Relaxed structures: AgTaO3/CaSnO3 on GdScO3(001)

Each layer is strained to the substrate's lattice, and an alloy is one ordered cell. In a superlattice, the layers' middles were held while the interfaces relaxed.

Bulk CaSnO3, strained in its (001) plane, started from a⁻a⁻c⁻ tilts (CaSnO3), relaxed in r2SCAN:
{"group": "Imma", "cell": {"a": 5.601, "b": 7.937, "c": 5.601}, "sites": [["Ca", "4e", 0, 0.25, 0.4787], ["O", "4e", 0, 0.25, 0.8912], ["O", "8g", 0.25, 0.0621, 0.25], ["Sn", "4a", 0, 0, 0]]}

A superlattice of the two layers (11 Ag, 13 Ca, 72 O, 13 Sn and 11 Ta atoms), relaxed in r2SCAN:
120
Lattice="5.601 0 0 0 5.601 0 0 0.283 47.154" pbc="T T T"
Sn 2.805 2.806 0.004
Ta 5.579 5.601 0.025
O 3.949 1.056 0.207
O 4.53 3.906 0.207
O 0.373 0.051 1.945
Ag 0.001 2.763 1.966
O 2.403 2.842 1.983
Ag 2.794 5.567 1.977
O 4.327 1.56 3.671
O 4.097 4.363 3.671
Ta 2.814 2.757 3.894
Ta 0.005 5.56 3.925
O 1.52 1.329 4.168
O 1.291 4.141 4.164
Ag 2.796 0.051 5.867
O 5.257 0.086 5.865
Ag 0.003 2.85 5.862
O 3.14 2.885 5.864
O 1.288 1.614 7.58
O 1.512 4.414 7.58
Ta 0 0.103 7.817
Ta 2.8 2.903 7.817
O 4.089 1.393 8.053
O 4.313 4.193 8.053
O 0.34 0.129 9.771
Ag 2.806 0.129 9.771
O 2.461 2.929 9.771
Ag 5.596 2.929 9.771
O 4.313 1.665 11.489
O 4.089 4.466 11.489
Ta 0 0.154 11.725
Ta 2.8 2.955 11.725
O 1.512 1.444 11.962
O 1.288 4.245 11.962
Ag 2.795 0.18 13.679
O 5.261 0.18 13.679
Ag 0.005 2.981 13.679
O 3.14 2.981 13.679
O 1.317 1.692 15.376
O 1.482 4.492 15.392
Ta 0.01 0.155 15.633
Ta 2.801 2.954 15.63
O 4.134 1.549 15.878
O 4.265 4.348 15.88
Ag 2.8 0.205 17.546
O 0.358 0.26 17.587
Ag 0.007 2.988 17.567
O 2.426 3.026 17.588
O 4.367 4.27 19.224
O 4.034 1.441 19.324
Ta 5.588 0.321 19.547
Ta 2.826 3.152 19.532
O 1.31 1.711 19.837
O 1.608 4.611 19.839
O 3.227 2.945 21.429
O 5.141 5.7 21.44
Ca 2.776 0.54 21.535
Ag 0.018 3.173 21.56
O 1.2 1.883 23.043
O 1.795 4.812 23.137
Sn 0.043 0.226 23.466
Sn 2.812 3.079 23.475
O 3.961 1.402 23.799
O 4.464 4.232 23.953
O 0.576 0.479 25.446
Ca 5.545 2.79 25.446
O 2.235 3.258 25.447
Ca 2.877 5.61 25.402
O 3.93 1.401 26.974
O 4.497 4.189 27.008
Sn 0.005 0.269 27.417
Sn 2.808 3.072 27.418
O 1.129 1.938 27.846
O 1.684 4.739 27.846
Ca 2.737 0.546 29.387
O 3.379 2.864 29.393
Ca 0.066 3.348 29.381
O 5.027 5.672 29.392
O 1.119 1.956 30.941
O 1.682 4.756 30.941
Sn 0 0.283 31.365
Sn 2.8 3.083 31.365
O 3.919 1.411 31.788
O 4.482 4.211 31.788
O 0.574 0.492 33.338
Ca 5.538 2.813 33.338
O 2.226 3.293 33.338
Ca 2.864 5.614 33.338
O 3.919 1.411 34.888
O 4.482 4.211 34.888
Sn 0 0.283 35.312
Sn 2.8 3.083 35.312
O 1.119 1.956 35.736
O 1.682 4.756 35.736
Ca 2.737 0.553 37.286
O 3.375 2.874 37.286
Ca 0.063 3.354 37.286
O 5.027 5.675 37.286
O 1.117 1.957 38.839
O 1.683 4.757 38.839
Sn 5.6 0.283 39.258
Sn 2.801 3.083 39.258
O 3.921 1.413 39.691
O 4.479 4.214 39.693
O 0.573 0.488 41.233
Ca 5.535 2.811 41.24
O 2.227 3.289 41.235
Ca 2.864 5.611 41.236
O 3.914 1.397 42.802
O 4.485 4.201 42.811
Sn 0.007 0.276 43.204
Sn 2.789 3.074 43.207
O 1.106 1.957 43.628
O 1.686 4.758 43.631
Ca 2.754 0.523 45.207
O 3.337 2.883 45.178
Ca 0.045 3.327 45.206
O 5.096 5.715 45.205
O 1.172 1.801 46.723
O 1.561 4.668 46.711
